Relaxed surfaces of Si15C13O4 (I-4m2)

Miller indices refer to the conventional cell with roughly a = 3.1 Å, c = 70.2 Å. A slab's termination, or an adsorbate's site, needn't be the most stable one. Unless it was free, the lattice is the bulk crystal's, which may come from another functional.

A (001) slab (13 C, 4 O and 15 Si atoms), relaxed in r2SCAN+rVV10 with the first 22 atoms held:
32
Lattice="3.0493 0 0 0 3.0493 0 0 0 46.7581" pbc="T T F"
Si 0 0 11.949
C 1.525 0 13.043
Si 1.525 1.525 14.137
C 0 1.525 15.23
Si 0 0 16.324
C 1.525 0 17.418
Si 1.525 1.525 18.512
C 0 1.525 19.605
Si 0 0 20.7
C 1.525 0 21.794
Si 1.525 1.525 22.855
O 0 1.525 23.601
O 1.525 0 25.346
Si 0 0 26.091
C 0 1.525 27.152
Si 1.525 1.525 28.246
C 1.525 0 29.341
Si 0 0 30.434
C 0 1.525 31.528
Si 1.525 1.525 32.622
C 1.525 0 33.716
Si 0 0 34.809
O 0 1.525 6.852
Si 0 0 7.608
C 1.525 0 8.668
Si 1.525 1.525 9.761
C 0 1.525 10.855
C 0 1.525 35.903
Si 1.525 1.525 36.998
C 1.525 0 38.091
Si 0 0 39.15
O 0 1.525 39.906

A (001) slab (26 C, 8 O and 30 Si atoms), relaxed in r2SCAN+rVV10 with the first 34 atoms held:
64
Lattice="3.0493 0 0 0 3.0493 0 0 0 81.5411" pbc="T T F"
Si 1.525 1.525 22.855
O 0 1.525 23.601
O 1.525 0 25.346
Si 0 0 26.091
C 0 1.525 27.152
Si 1.525 1.525 28.246
C 1.525 0 29.341
Si 0 0 30.434
C 0 1.525 31.528
Si 1.525 1.525 32.622
C 1.525 0 33.716
Si 0 0 34.809
C 0 1.525 35.903
Si 1.525 1.525 36.998
C 1.525 0 38.092
Si 0 0 39.153
O 0 1.525 39.898
O 1.525 0 41.643
Si 1.525 1.525 42.388
C 0 1.525 43.45
Si 0 0 44.544
C 1.525 0 45.638
Si 1.525 1.525 46.732
C 0 1.525 47.826
Si 0 0 48.92
C 1.525 0 50.013
Si 1.525 1.525 51.107
C 0 1.525 52.201
Si 0 0 53.295
C 1.525 0 54.388
Si 1.525 1.525 55.483
C 0 1.525 56.577
Si 0 0 57.638
O 1.525 0 58.384
O 0 1.525 6.852
Si 0 0 7.607
C 1.525 0 8.667
Si 1.525 1.525 9.76
C 0 1.525 10.855
Si 0 0 11.949
C 1.525 0 13.043
Si 1.525 1.525 14.137
C 0 1.525 15.231
Si 0 0 16.325
C 1.525 0 17.419
Si 1.525 1.525 18.512
C 0 1.525 19.606
Si 0 0 20.7
C 1.525 0 21.794
O 0 1.525 60.13
Si 1.525 1.525 60.874
C 1.525 0 61.935
Si 0 0 63.029
C 0 1.525 64.124
Si 1.525 1.525 65.217
C 1.525 0 66.311
Si 0 0 67.405
C 0 1.525 68.499
Si 1.525 1.525 69.593
C 1.525 0 70.687
Si 0 0 71.782
C 0 1.525 72.875
Si 1.525 1.525 73.935
O 1.525 0 74.691
